Relaxed point defects in NaLi5Ga8Sb2Te12 (P1)

Each is one defect in a periodic cell, named by the atoms that it adds and removes. Nearby atoms may have rearranged, and its site needn't be the most stable one. Unless it was free, the lattice is the bulk crystal's, which may come from another functional.

One interstitial Te atom (Ga16Li10Na2Sb4Te25, charge -2), loosely relaxed in r2SCAN:
57
Lattice="0.0169 -7.1636 9.125 6.8618 -9.4034 -0.0267 12.8755 9.3824 0.0464" pbc="T T T"
Ga 0.282 -0.005 0.03
Ga 9.998 0.025 0.109
Li 16.278 -1.831 0.203
Te 5.955 3.174 0.435
Te 15.778 2.962 0.451
Na 13.331 -3.194 0.609
Li 5.957 -1.905 0.709
Sb 8.978 -7.956 1.183
Sb 11.831 1.551 1.331
Na 1.991 -3.812 1.401
Te 18.071 -0.489 1.728
Te 8.062 -0.533 1.797
Ga 10.618 3.819 2.009
Ga 7.608 -5.796 2.059
Li 16.588 1.602 2.649
Li 6.901 1.775 2.562
Te 4.11 -2.241 2.675
Te 15.064 -1.805 2.651
Te 9.422 -4.403 3.132
Te 11.884 -2.16 3.136
Te 12.558 5.165 3.239
Ga 9.863 -9.362 3.32
Te 15.526 -5.866 3.722
Ga 12.405 0.313 3.731
Te 5.613 -6.051 3.783
Ga 9.334 -1.688 3.841
Ga 18.75 -1.801 3.917
Te 11.762 -7.901 4.403
Ga 15.014 -3.463 4.604
Te 14.645 1.568 4.557
Ga 5.153 -3.595 4.714
Te 7.845 -9.799 5
Li 10.834 -5.448 5.202
Li 0.973 -5.38 5.326
Te 10.36 0.319 5.448
Sb 7.133 -2.123 5.709
Li 6.855 -7.344 5.853
Sb 16.928 -2.119 5.898
Li 16.418 -6.693 6.131
Te 12.909 -3.929 6.288
Te 3.103 -4.002 6.373
Ga 12.652 -9.269 6.478
Ga 15.733 0.231 6.56
Li 11.75 -1.509 6.908
Te 8.93 -5.978 7.099
Li 8.815 -11.086 7.236
Te 18.818 -5.866 7.192
Te 4.806 -7.748 7.68
Te 14.446 -7.685 7.719
Ga 7.912 -3.656 7.789
Ga 4.942 -12.954 7.925
Te 13.773 -0.157 8.247
Te 10.767 -9.521 8.314
Ga 4.019 -5.328 8.436
Ga 13.655 -5.258 8.441
Te 9.853 -2.205 8.89
Te 6.798 -11.563 9.095

One interstitial Te atom (Ga16Li10Na2Sb4Te25, charge -1, atomic moments summing to 0.6 μB), relaxed in r2SCAN:
57
Lattice="0.0169 -7.1636 9.125 6.8618 -9.4034 -0.0267 12.8755 9.3824 0.0464" pbc="T T T"
Ga 0.232 0.039 0.069
Ga 10.008 0.02 0.095
Li 16.276 -1.804 0.184
Na 13.422 -3.249 0.413
Te 5.926 3.15 0.427
Te 15.786 2.974 0.458
Li 5.94 -1.901 0.685
Sb 8.954 -7.913 1.206
Sb 11.825 1.582 1.294
Na 1.984 -3.819 1.433
Te 8.048 -0.521 1.777
Te 18.013 -0.456 1.792
Ga 10.626 3.841 2.01
Ga 7.654 -5.686 2.088
Li 6.883 1.784 2.57
Te 4.104 -2.215 2.664
Te 15.017 -1.894 2.657
Li 16.654 1.727 2.689
Te 12.089 -2.17 2.987
Te 9.554 -4.287 3.126
Ga 9.841 -9.348 3.315
Te 12.543 5.184 3.261
Ga 12.418 0.318 3.647
Te 15.563 -5.922 3.733
Te 5.675 -5.99 3.812
Ga 18.759 -1.781 3.948
Ga 9.135 -1.726 3.871
Te 11.735 -7.87 4.394
Te 14.646 1.529 4.54
Ga 5.09 -3.567 4.715
Ga 15.104 -3.539 4.673
Te 7.84 -9.777 5.011
Li 10.861 -5.42 5.244
Li 0.953 -5.425 5.32
Te 10.407 0.12 5.391
Sb 7.055 -2.119 5.745
Li 6.841 -7.344 5.878
Sb 16.945 -2.109 5.939
Li 16.443 -6.856 6.093
Te 12.949 -3.921 6.274
Te 3.056 -4.011 6.361
Ga 12.612 -9.226 6.465
Ga 15.699 0.229 6.588
Li 11.798 -1.554 7.027
Te 8.926 -5.978 7.09
Li 8.803 -11.088 7.214
Te 18.787 -5.905 7.186
Te 4.78 -7.743 7.672
Te 14.446 -7.693 7.708
Ga 7.892 -3.68 7.795
Ga 4.953 -12.978 7.939
Te 10.753 -9.529 8.304
Te 13.759 -0.117 8.314
Ga 3.978 -5.335 8.422
Ga 13.687 -5.253 8.432
Te 9.819 -2.199 8.899
Te 6.807 -11.55 9.083

One interstitial Sb atom (Ga16Li10Na2Sb5Te24, charge +1), loosely relaxed in r2SCAN:
57
Lattice="0.0169 -7.1636 9.125 6.8618 -9.4034 -0.0267 12.8755 9.3824 0.0464" pbc="T T T"
Te 6.128 2.682 0.403
Te 15.848 3.029 0.406
Na 12.834 -3.785 0.54
Li 5.853 -1.892 0.591
Li 15.618 -1.78 0.863
Sb 8.887 -8.081 1.097
Na 2.021 -3.752 1.32
Sb 11.848 1.584 1.285
Te 8.07 -0.597 1.624
Te 17.862 -0.484 1.734
Ga 7.723 -5.75 1.799
Ga 10.682 3.896 2.075
Te 10.12 -4.867 2.37
Sb 10.405 -2.142 2.482
Li 4.088 -7.465 2.575
Te 4.131 -2.196 2.638
Li 7.093 1.702 2.761
Te 13.698 -2.094 2.908
Te 12.633 5.236 3.217
Ga 9.84 -9.349 3.299
Ga 12.761 0.337 3.526
Te 6.001 -5.856 3.785
Te 15.602 -5.81 3.807
Ga 18.757 -1.743 3.841
Te 11.787 -7.869 4.338
Te 14.872 1.632 4.396
Ga 9.04 -1.385 4.502
Ga 5.165 -3.512 4.645
Ga 14.915 -3.478 4.811
Te 7.826 -9.76 4.964
Li 10.986 -5.342 4.957
Li 1.117 -5.345 5.246
Te 10.836 0.265 5.392
Sb 16.892 -2.048 5.789
Li 6.975 -7.305 5.88
Sb 6.946 -2.032 5.946
Li 16.611 -6.794 6.106
Te 3.201 -3.964 6.364
Te 12.882 -3.975 6.409
Ga 12.687 -9.046 6.476
Ga 15.717 0.268 6.485
Te 9.084 -5.795 6.871
Li 8.844 -11.066 7.144
Te 18.913 -5.791 7.102
Li 11.714 -1.603 7.229
Te 4.821 -7.787 7.539
Te 14.596 -7.705 7.725
Ga 17.809 -3.54 7.849
Ga 7.971 -3.663 7.863
Te 10.752 -9.355 8.187
Te 13.773 -0.106 8.197
Ga 3.985 -5.455 8.37
Ga 13.771 -5.322 8.481
Te 6.797 -11.478 8.954
Ga 9.998 -6.947 9.045
Ga 0.096 -7.199 9.106
Te 9.66 -2.036 9.099

One interstitial Sb atom (Ga16Li10Na2Sb5Te24, charge +3), loosely relaxed in r2SCAN:
57
Lattice="0.0169 -7.1636 9.125 6.8618 -9.4034 -0.0267 12.8755 9.3824 0.0464" pbc="T T T"
Sb 3.589 -3.19 0.033
Ga 10 0.121 0.019
Ga 6.992 -9.259 0.1
Te 5.938 3.1 0.341
Te 15.803 3.208 0.341
Li 15.747 -1.9 0.512
Li 6.282 -1.701 0.508
Sb 8.913 -7.79 1.145
Sb 11.91 1.554 1.176
Na 11.939 -3.687 1.366
Te 17.832 -0.501 1.654
Te 8.105 -0.296 1.806
Ga 10.784 3.885 1.938
Ga 7.753 -5.494 2.013
Te 14.062 -2.093 2.607
Te 4.278 -2.015 2.586
Li 16.817 1.778 2.566
Li 6.968 2.014 2.61
Te 12.774 5.357 2.901
Na 2.833 -4.804 3.124
Te 9.627 -4.103 3.167
Ga 9.778 -9.159 3.269
Ga 12.813 0.102 3.259
Te 15.775 -5.83 3.724
Te 5.81 -5.893 3.759
Ga 18.779 -1.751 3.751
Ga 8.931 -1.668 3.86
Te 11.775 -7.858 4.343
Te 14.675 1.667 4.351
Ga 14.961 -3.51 4.623
Ga 5.238 -3.531 4.792
Te 7.811 -9.756 4.883
Te 10.892 -0.321 5.013
Li 10.821 -5.458 5.222
Li 13.612 4.08 5.252
Sb 16.914 -2.089 5.721
Sb 7.069 -1.955 5.82
Li 9.821 2.074 5.805
Li 6.916 -7.337 5.858
Te 3.055 -3.985 6.248
Te 12.925 -3.999 6.22
Ga 15.666 0.307 6.325
Ga 12.657 -9.06 6.524
Li 8.876 -10.993 7.066
Te 18.749 -6.021 7.1
Te 8.902 -5.895 7.058
Li 11.846 -1.734 7.154
Te 4.709 -7.704 7.578
Te 14.65 -7.659 7.579
Ga 17.878 -3.671 7.748
Ga 7.948 -3.582 7.81
Te 10.733 -9.393 8.245
Ga 13.702 -5.321 8.311
Te 13.848 -0.058 8.323
Ga 3.949 -5.272 8.369
Te 6.812 -11.523 8.928
Te 9.807 -2.1 8.933

One interstitial Sb atom (Ga16Li10Na2Sb5Te24, charge -1), loosely relaxed in r2SCAN:
57
Lattice="0.0169 -7.1636 9.125 6.8618 -9.4034 -0.0267 12.8755 9.3824 0.0464" pbc="T T T"
Ga 7.071 -9.179 0.116
Ga 9.911 0.122 0.126
Te 6.239 2.617 0.059
Na 13.223 -3.745 0.407
Te 15.756 3.059 0.417
Li 15.867 -1.777 0.657
Li 5.897 -1.728 0.724
Sb 8.992 -7.7 1.267
Sb 11.878 1.55 1.257
Na 14.769 5.666 1.289
Te 17.906 -0.433 1.771
Te 7.919 -0.196 1.859
Ga 10.703 3.86 2.048
Ga 7.563 -5.47 2.09
Te 11.304 -5.151 2.271
Te 3.99 -2.205 2.618
Li 16.666 1.804 2.606
Te 14.021 -2.021 2.694
Li 6.706 2.258 2.741
Te 12.589 5.287 3.234
Ga 9.801 -9.312 3.315
Ga 12.831 0.206 3.398
Sb 9.182 -4.206 3.738
Ga 8.961 -1.609 3.744
Te 5.571 -5.933 3.802
Te 15.659 -5.823 3.833
Ga 18.712 -1.687 3.913
Te 11.806 -8.134 4.536
Te 14.72 1.677 4.481
Ga 5.016 -3.508 4.688
Ga 14.945 -3.438 4.708
Te 7.784 -9.683 5.003
Li 11.301 -5.576 5.016
Te 10.811 -0.236 5.042
Li 0.916 -5.315 5.325
Sb 7.014 -2.05 5.738
Sb 16.842 -2.01 5.838
Li 6.88 -7.18 5.876
Li 9.826 2.168 5.983
Te 3.006 -3.867 6.38
Te 12.937 -3.94 6.365
Ga 15.661 0.307 6.534
Ga 12.535 -9.298 6.726
Te 9.248 -5.986 6.931
Te 18.745 -5.816 7.189
Li 11.781 -1.602 7.19
Li 8.792 -10.922 7.26
Ga 8.11 -3.706 7.528
Te 4.736 -7.733 7.603
Te 14.546 -7.767 7.668
Ga 17.755 -3.5 7.896
Te 13.682 0.079 8.226
Ga 3.898 -5.347 8.336
Ga 13.764 -5.355 8.418
Te 10.693 -9.471 8.599
Te 6.715 -11.404 9.035
Te 9.723 -2.115 8.999

One interstitial Sb atom (Ga16Li10Na2Sb5Te24, charge -3), loosely relaxed in r2SCAN:
57
Lattice="0.0169 -7.1636 9.125 6.8618 -9.4034 -0.0267 12.8755 9.3824 0.0464" pbc="T T T"
Te 9.745 5.025 0.039
Ga 9.769 0.067 0.311
Te 6.03 3.015 0.418
Te 16.104 3.648 0.447
Li 15.786 -1.765 0.644
Li 5.908 -1.99 0.684
Sb 9.093 -7.97 1.186
Na 12.036 -3.693 1.179
Na 1.73 -3.393 1.299
Sb 11.78 1.518 1.265
Te 18.051 -0.586 1.691
Te 7.809 -0.481 1.935
Ga 7.979 -5.619 1.952
Ga 10.601 3.743 2.16
Li 16.797 1.786 2.264
Te 4.102 -2.342 2.677
Te 14.053 -2.154 2.674
Li 6.96 1.941 2.738
Te 9.8 -4.137 3.15
Ga 12.857 0.095 3.297
Te 12.606 5.107 3.273
Ga 9.982 -9.412 3.35
Te 6.002 -6.231 3.565
Ga 5.989 -11.178 3.807
Te 15.611 -5.855 4.015
Ga 8.85 -1.804 3.986
Te 14.884 1.574 4.258
Te 11.746 -7.799 4.399
Ga 5.413 -3.85 4.579
Ga 14.914 -3.447 4.828
Te 10.824 -0.22 4.939
Te 7.948 -9.85 5.008
Li 1.175 -5.456 5.208
Li 10.877 -5.394 5.31
Li 7.047 -7.361 5.823
Sb 6.917 -2.082 5.801
Sb 16.981 -2.03 5.785
Li 9.871 2.255 6.188
Te 3.301 -4.176 6.257
Te 12.786 -3.685 6.359
Ga 15.839 0.32 6.381
Li 9.162 -11.193 7.023
Ga 12.425 -7.837 7.002
Te 19.006 -5.671 7.099
Te 14.803 -8.906 7.244
Te 8.943 -5.906 7.197
Li 11.648 -1.41 7.253
Te 4.941 -7.815 7.578
Ga 7.95 -3.559 7.763
Ga 5.196 -12.706 7.877
Ga 13.109 -5.712 8.017
Te 13.787 0.13 8.024
Te 10.65 -9.283 8.277
Ga 4.101 -5.448 8.384
Sb 15.546 -6.213 8.577
Te 7.221 -11.409 8.942
Ga 7.123 -16.377 9.092

One interstitial Sb atom (Ga16Li10Na2Sb5Te24, charge +2, atomic moments summing to 0.5 μB), loosely relaxed in r2SCAN:
57
Lattice="0.0169 -7.1636 9.125 6.8618 -9.4034 -0.0267 12.8755 9.3824 0.0464" pbc="T T T"
Ga 7.026 -9.254 0.038
Ga 9.972 0.109 0.028
Sb 2.878 -3.389 0.344
Te 15.851 3.078 0.277
Te 5.948 3.087 0.373
Li 15.763 -1.86 0.547
Li 5.968 -1.832 0.571
Sb 8.954 -7.84 1.169
Sb 11.919 1.534 1.165
Na 11.87 -3.721 1.323
Te 17.903 -0.54 1.635
Te 8.001 -0.428 1.697
Ga 7.757 -5.528 1.968
Ga 10.828 3.875 1.952
Te 14.015 -2.141 2.583
Li 16.954 1.759 2.571
Li 6.991 1.919 2.596
Te 4.274 -2.006 2.733
Te 12.825 5.324 2.959
Na 2.873 -4.857 3.149
Te 9.618 -4.123 3.173
Ga 9.84 -9.176 3.348
Ga 12.864 0.103 3.25
Te 8.919 3.557 3.734
Te 5.827 -5.835 3.766
Ga 8.892 -1.681 3.802
Ga 18.84 -1.742 3.768
Te 14.781 1.631 4.286
Te 11.79 -7.753 4.378
Ga 15.017 -3.497 4.596
Ga 5.221 -3.451 4.812
Te 7.803 -9.678 4.931
Te 10.849 -0.287 4.927
Li 10.852 -5.372 5.252
Li 13.735 4.004 5.272
Sb 16.945 -2.049 5.702
Sb 7.103 -1.946 5.845
Li 9.882 2.125 5.822
Li 6.886 -7.245 5.875
Te 12.988 -3.956 6.23
Te 3.068 -3.959 6.285
Ga 15.79 0.318 6.34
Ga 12.69 -9.05 6.492
Li 11.724 -1.741 7.048
Li 8.848 -10.979 7.085
Te 18.798 -5.928 7.088
Te 8.931 -5.836 7.072
Te 4.762 -7.696 7.584
Te 14.68 -7.669 7.563
Ga 5.042 -12.925 7.683
Ga 7.962 -3.541 7.867
Te 13.689 0.023 8.002
Te 10.746 -9.38 8.203
Ga 13.716 -5.35 8.292
Ga 3.969 -5.31 8.356
Te 6.834 -11.475 8.942
Te 9.839 -2.065 8.977

One interstitial Sb atom (Ga16Li10Na2Sb5Te24, charge -2, atomic moments summing to 0.5 μB), relaxed in r2SCAN:
57
Lattice="0.0169 -7.1636 9.125 6.8618 -9.4034 -0.0267 12.8755 9.3824 0.0464" pbc="T T T"
Ga 7.094 -9.229 -0.009
Ga 9.772 0.043 0.32
Te 6.037 3.005 0.414
Te 16.115 3.559 0.407
Li 15.871 -1.893 0.586
Li 5.913 -1.973 0.689
Sb 9.06 -7.944 1.191
Na 12.083 -3.704 1.214
Sb 11.756 1.532 1.271
Na 14.636 5.901 1.327
Te 18.042 -0.566 1.714
Ga 7.963 -5.584 1.964
Te 7.823 -0.489 1.955
Ga 10.613 3.776 2.16
Li 16.919 1.871 2.371
Te 14.112 -2.127 2.635
Te 4.089 -2.327 2.673
Li 6.957 1.929 2.736
Te 9.823 -4.135 3.126
Ga 9.938 -9.4 3.33
Ga 12.9 0.111 3.27
Te 12.609 5.133 3.275
Te 6.016 -6.105 3.644
Ga 5.984 -11.165 3.82
Te 15.604 -5.842 3.98
Ga 8.893 -1.816 3.979
Te 14.902 1.589 4.261
Te 11.715 -7.796 4.363
Ga 5.307 -3.741 4.638
Ga 14.934 -3.429 4.789
Te 10.886 -0.262 4.928
Te 7.931 -9.83 5.005
Li 1.111 -5.48 5.234
Li 10.857 -5.392 5.294
Li 7.026 -7.357 5.841
Sb 6.985 -2.09 5.828
Sb 16.976 -2.017 5.786
Li 9.932 2.198 6.069
Te 3.23 -4.153 6.292
Te 12.804 -3.699 6.314
Ga 15.838 0.337 6.392
Ga 12.364 -7.822 6.948
Li 9.143 -11.146 7.042
Te 14.826 -8.789 7.117
Te 18.916 -5.721 7.122
Te 8.952 -5.952 7.196
Li 11.701 -1.43 7.253
Te 4.927 -7.795 7.595
Ga 5.204 -12.715 7.842
Ga 7.96 -3.62 7.764
Ga 13.024 -5.706 7.992
Te 13.8 0.125 8.049
Te 10.693 -9.303 8.301
Ga 4.084 -5.434 8.401
Sb 15.404 -6.334 8.773
Te 7.19 -11.404 8.942
Te 9.789 -2.189 9.111

One interstitial Ga atom (Ga17Li10Na2Sb4Te24, charge +3), relaxed in r2SCAN:
57
Lattice="0.0169 -7.1636 9.125 6.8618 -9.4034 -0.0267 12.8755 9.3824 0.0464" pbc="T T T"
Ga 7.008 -9.174 0.086
Te 6.023 3.121 0.292
Te 15.707 3.419 0.426
Li 15.774 -1.86 0.459
Li 5.954 -1.797 0.598
Sb 8.983 -7.781 1.11
Sb 11.939 1.5 1.143
Ga 14.74 5.85 1.156
Na 11.983 -3.672 1.288
Te 17.898 -0.553 1.656
Te 8.031 -0.397 1.681
Ga 10.772 3.824 1.78
Ga 7.834 -5.459 1.924
Te 3.906 -2.256 2.419
Li 7.096 1.988 2.519
Te 14.105 -2.089 2.575
Li 16.835 1.696 2.622
Te 12.818 5.297 2.974
Te 9.708 -4.107 3.135
Ga 9.805 -9.249 3.193
Ga 12.857 0.091 3.28
Na 2.905 -5.149 3.451
Te 5.893 -5.87 3.688
Te 9.016 3.607 3.714
Ga 5.968 -11.044 3.769
Ga 8.929 -1.685 3.755
Te 11.846 -7.948 4.194
Te 14.698 1.576 4.527
Ga 15.022 -3.48 4.6
Ga 5.182 -3.494 4.66
Te 7.867 -9.672 4.908
Te 10.858 -0.308 4.938
Li 10.954 -5.533 5.116
Li 13.664 3.991 5.517
Sb 16.966 -2.077 5.739
Sb 7.061 -1.959 5.704
Li 6.966 -7.221 5.82
Li 9.903 2.111 5.779
Te 12.974 -3.968 6.183
Te 3.099 -3.951 6.279
Ga 3.045 -9.1 6.436
Ga 12.712 -9.043 6.434
Te 9.022 -5.852 6.982
Li 8.899 -10.978 7.057
Li 11.879 -1.669 7.059
Te 18.578 -5.819 7.269
Te 14.694 -7.613 7.509
Te 4.9 -7.666 7.564
Ga 7.974 -3.569 7.7
Ga 5.009 -12.75 7.854
Te 10.791 -9.382 8.158
Te 13.852 0.028 8.235
Ga 4.046 -5.309 8.328
Ga 13.737 -5.287 8.29
Te 9.842 -2.054 8.839
Te 6.921 -11.373 8.935
Ga 9.998 -7.074 9.094

One interstitial Ga atom (Ga17Li10Na2Sb4Te24, charge +1), relaxed in r2SCAN:
57
Lattice="0.0169 -7.1636 9.125 6.8618 -9.4034 -0.0267 12.8755 9.3824 0.0464" pbc="T T T"
Ga 6.989 -9.31 0.003
Ga 9.92 -5.029 0.071
Ga 10.004 0.118 0.121
Te 15.816 3.049 0.406
Te 5.932 3.117 0.372
Li 15.837 -1.869 0.589
Li 5.952 -1.884 0.662
Sb 8.957 -7.913 1.16
Sb 11.964 1.518 1.245
Na 2.03 -3.719 1.316
Na 12.144 -3.525 1.444
Te 7.994 -0.428 1.736
Te 17.877 -0.448 1.701
Ga 10.75 3.821 2.042
Ga 7.699 -5.619 2.068
Te 4.121 -2.161 2.644
Li 6.932 1.915 2.622
Li 16.815 1.863 2.623
Te 14.197 -2.028 2.735
Te 9.664 -4.124 3.138
Te 12.643 5.248 3.203
Ga 9.876 -9.299 3.308
Ga 12.904 0.157 3.39
Te 5.783 -5.865 3.826
Te 15.688 -5.899 3.782
Ga 8.902 -1.681 3.843
Ga 18.722 -1.737 3.809
Te 11.762 -7.833 4.407
Te 14.796 1.652 4.463
Ga 5.134 -3.462 4.682
Ga 15.006 -3.539 4.741
Te 7.769 -9.666 4.867
Te 10.854 -0.336 5
Li 0.977 -5.351 5.274
Li 10.87 -5.419 5.267
Sb 16.917 -2.064 5.815
Sb 7.055 -2.044 5.799
Li 6.933 -7.248 5.86
Li 9.889 2.102 5.899
Te 3.13 -4.005 6.345
Te 12.953 -4 6.33
Ga 12.733 -9.126 6.487
Ga 15.712 0.258 6.499
Li 8.706 -10.969 6.977
Te 8.952 -5.871 7.132
Te 18.795 -5.881 7.097
Li 11.846 -1.658 7.172
Te 4.878 -7.839 7.568
Te 14.654 -7.739 7.624
Ga 7.98 -3.544 7.849
Ga 17.792 -3.592 7.86
Te 10.72 -9.405 8.195
Te 13.773 -0.012 8.236
Ga 4.041 -5.522 8.351
Ga 13.83 -5.359 8.387
Te 6.8 -11.53 9.017
Te 9.838 -2.104 9.026

One interstitial Ga atom (Ga17Li10Na2Sb4Te24, charge +2, atomic moments summing to 0.6 μB), relaxed in r2SCAN:
57
Lattice="0.0169 -7.1636 9.125 6.8618 -9.4034 -0.0267 12.8755 9.3824 0.0464" pbc="T T T"
Ga 7.003 -9.189 0.043
Te 6.018 3.111 0.31
Te 15.719 3.308 0.381
Li 15.792 -1.869 0.492
Li 5.937 -1.826 0.617
Ga 14.742 5.916 1.049
Sb 8.983 -7.818 1.124
Sb 11.948 1.513 1.141
Na 11.979 -3.683 1.292
Te 17.908 -0.541 1.661
Te 8.023 -0.407 1.67
Ga 7.818 -5.491 1.922
Ga 10.809 3.841 1.866
Te 4.021 -2.226 2.542
Li 16.864 1.743 2.542
Li 7.067 1.965 2.536
Te 14.087 -2.097 2.58
Te 12.792 5.303 3.034
Te 9.691 -4.11 3.125
Ga 9.846 -9.269 3.231
Ga 12.872 0.113 3.266
Na 2.919 -5.05 3.356
Te 5.893 -5.854 3.707
Te 8.968 3.592 3.723
Ga 5.952 -11.054 3.781
Ga 8.926 -1.681 3.754
Te 11.837 -7.896 4.253
Te 14.76 1.61 4.419
Ga 15.019 -3.476 4.614
Ga 5.23 -3.442 4.676
Te 7.863 -9.676 4.92
Te 10.858 -0.298 4.914
Li 10.934 -5.489 5.142
Li 13.717 3.98 5.468
Sb 16.941 -2.044 5.747
Li 6.938 -7.234 5.827
Sb 7.113 -1.96 5.756
Li 9.896 2.117 5.793
Te 12.982 -3.992 6.208
Te 3.133 -3.955 6.28
Ga 2.968 -9.07 6.406
Ga 12.725 -9.062 6.446
Te 9.001 -5.85 7.002
Li 11.825 -1.701 7.023
Li 8.887 -11 7.067
Te 18.631 -5.821 7.202
Te 14.701 -7.659 7.53
Te 4.861 -7.696 7.578
Ga 4.968 -12.796 7.829
Ga 8.002 -3.555 7.757
Te 13.701 0.098 8.057
Te 10.788 -9.386 8.166
Ga 4.039 -5.322 8.334
Ga 13.79 -5.321 8.303
Te 6.887 -11.41 8.931
Te 9.874 -2.067 8.898
Ga 10.008 -7.067 9.106

Te in place of one Na atom (Ga16Li10NaSb4Te25, charge +1), loosely relaxed in r2SCAN:
56
Lattice="0.0169 -7.1636 9.125 6.8618 -9.4034 -0.0267 12.8755 9.3824 0.0464" pbc="T T T"
Ga 6.981 -9.281 0.051
Ga 9.964 0.165 0.188
Te 6.066 2.897 0.29
Te 15.799 3.061 0.41
Li 15.835 -1.927 0.527
Li 5.907 -1.871 0.624
Te 12.647 -3.623 0.797
Sb 8.902 -7.865 1.233
Sb 11.952 1.551 1.249
Na 2.033 -3.702 1.328
Te 17.874 -0.473 1.741
Te 7.931 -0.389 1.75
Ga 7.745 -5.519 2.022
Ga 10.78 3.862 2.055
Li 16.831 1.87 2.626
Te 4.142 -2.165 2.664
Te 14.211 -1.969 2.74
Li 6.934 1.942 2.719
Te 9.674 -4.042 2.988
Te 12.659 5.264 3.241
Ga 9.843 -9.323 3.32
Ga 12.788 0.189 3.411
Te 5.842 -5.89 3.798
Te 15.703 -5.871 3.785
Ga 8.836 -1.737 3.823
Ga 18.738 -1.72 3.872
Te 11.728 -7.831 4.41
Te 14.775 1.581 4.441
Ga 5.115 -3.526 4.698
Ga 14.987 -3.544 4.777
Te 7.816 -9.732 4.986
Te 10.765 -0.334 4.999
Li 10.843 -5.349 5.108
Li 0.972 -5.408 5.286
Sb 7.035 -2.073 5.808
Sb 16.886 -2.03 5.841
Li 6.89 -7.291 5.881
Li 9.897 2.13 5.906
Te 3.076 -3.985 6.326
Te 12.914 -4 6.317
Ga 12.761 -9.103 6.465
Ga 15.691 0.294 6.556
Te 9.038 -5.976 7.058
Te 18.783 -5.876 7.133
Li 11.868 -1.623 7.139
Li 8.761 -11.117 7.155
Te 4.788 -7.71 7.623
Te 14.663 -7.701 7.615
Ga 8.076 -3.632 7.758
Ga 17.791 -3.569 7.877
Te 10.752 -9.382 8.223
Te 13.742 0.012 8.267
Ga 3.846 -5.383 8.377
Ga 13.824 -5.334 8.382
Te 6.78 -11.501 8.995
Te 9.885 -2.16 8.985

Te in place of one Na atom (Ga16Li10NaSb4Te25, charge +3), relaxed in r2SCAN:
56
Lattice="0.0169 -7.1636 9.125 6.8618 -9.4034 -0.0267 12.8755 9.3824 0.0464" pbc="T T T"
Ga 6.949 -9.324 0.014
Ga 10.005 0.259 0.193
Te 5.983 3.002 0.308
Te 15.888 3.057 0.409
Li 5.914 -1.865 0.589
Li 15.848 -1.85 0.629
Sb 8.94 -7.945 1.166
Sb 11.995 1.609 1.239
Na 2.046 -3.724 1.306
Te 11.827 -3.687 1.252
Te 7.987 -0.425 1.719
Ga 7.717 -5.645 1.78
Te 17.88 -0.432 1.776
Ga 10.787 3.898 2.078
Li 4.079 -7.44 2.598
Te 4.158 -2.157 2.61
Te 14.015 -2.113 2.703
Li 6.93 1.906 2.708
Te 9.615 -4.104 3.145
Te 12.68 5.272 3.237
Ga 9.844 -9.349 3.325
Ga 12.818 0.215 3.366
Te 15.703 -5.906 3.774
Te 6.029 -5.826 3.777
Ga 18.758 -1.724 3.859
Ga 8.912 -1.549 3.866
Te 14.847 1.509 4.377
Te 11.722 -7.857 4.451
Ga 5.135 -3.497 4.625
Ga 14.992 -3.598 4.78
Te 7.824 -9.723 4.968
Te 10.867 -0.302 5.042
Li 1.027 -5.469 5.207
Li 10.901 -5.443 5.328
Sb 7.06 -2.074 5.775
Sb 16.883 -2.033 5.792
Li 6.909 -7.313 5.872
Li 9.932 2.161 5.917
Te 3.111 -4.004 6.239
Ga 12.889 -9.098 6.446
Te 12.949 -4.011 6.368
Ga 15.686 0.272 6.547
Li 8.805 -11.138 7.064
Te 18.853 -5.881 7.082
Te 8.901 -5.873 7.166
Li 11.883 -1.66 7.184
Te 4.81 -7.727 7.574
Te 14.727 -7.711 7.653
Ga 17.807 -3.598 7.798
Ga 8.081 -3.462 7.828
Te 10.72 -9.288 8.118
Ga 3.853 -5.41 8.289
Te 13.747 -0.014 8.258
Ga 13.903 -5.33 8.41
Te 6.806 -11.466 8.886
Te 9.889 -2.053 9.041

Te in place of one Na atom (Ga16Li10NaSb4Te25, charge -1), loosely relaxed in r2SCAN:
56
Lattice="0.0169 -7.1636 9.125 6.8618 -9.4034 -0.0267 12.8755 9.3824 0.0464" pbc="T T T"
Ga 6.993 -9.334 0.06
Te 15.805 3.009 0.438
Te 5.773 3.429 0.379
Li 15.351 -1.989 0.531
Li 5.958 -1.906 0.652
Sb 8.942 -7.927 1.178
Te 12.62 -2.285 1.243
Sb 11.944 1.473 1.213
Na 1.989 -3.752 1.334
Te 17.84 -0.554 1.677
Te 8.02 -0.426 1.686
Ga 10.745 3.816 1.961
Ga 7.814 -5.612 2.066
Li 6.843 1.974 2.425
Te 4.127 -2.209 2.639
Li 16.835 1.803 2.657
Te 9.806 -4.154 2.876
Te 14.656 -1.845 3.204
Te 12.606 5.216 3.228
Ga 9.842 -9.344 3.283
Ga 12.867 0.135 3.38
Ga 8.937 -1.835 3.725
Te 8.832 3.403 3.742
Te 5.851 -5.927 3.792
Ga 18.696 -1.76 3.86
Te 11.731 -7.824 4.317
Te 14.774 1.722 4.503
Ga 5.12 -3.546 4.69
Te 7.809 -9.78 4.949
Ga 15.07 -3.75 4.929
Te 10.845 -0.447 4.962
Li 10.76 -5.389 5.147
Li 0.951 -5.317 5.324
Sb 7.074 -2.088 5.723
Li 10.015 2.055 5.773
Li 6.907 -7.322 5.883
Sb 16.933 -2.1 5.933
Te 3.111 -4.04 6.326
Ga 12.761 -9.123 6.356
Te 12.912 -4.095 6.366
Ga 15.736 0.316 6.532
Li 8.779 -11.16 7.12
Te 8.867 -5.796 7.101
Te 18.784 -5.893 7.153
Li 11.862 -1.7 7.169
Te 14.743 -7.719 7.418
Te 4.846 -7.739 7.65
Ga 4.979 -12.965 7.924
Ga 7.866 -3.494 7.905
Te 10.725 -9.405 8.057
Te 13.768 -0.028 8.236
Ga 13.849 -5.452 8.4
Ga 4.042 -5.339 8.425
Te 9.806 -2.059 8.988
Te 6.856 -11.544 9.054
Ga 10.008 -7.076 9.122
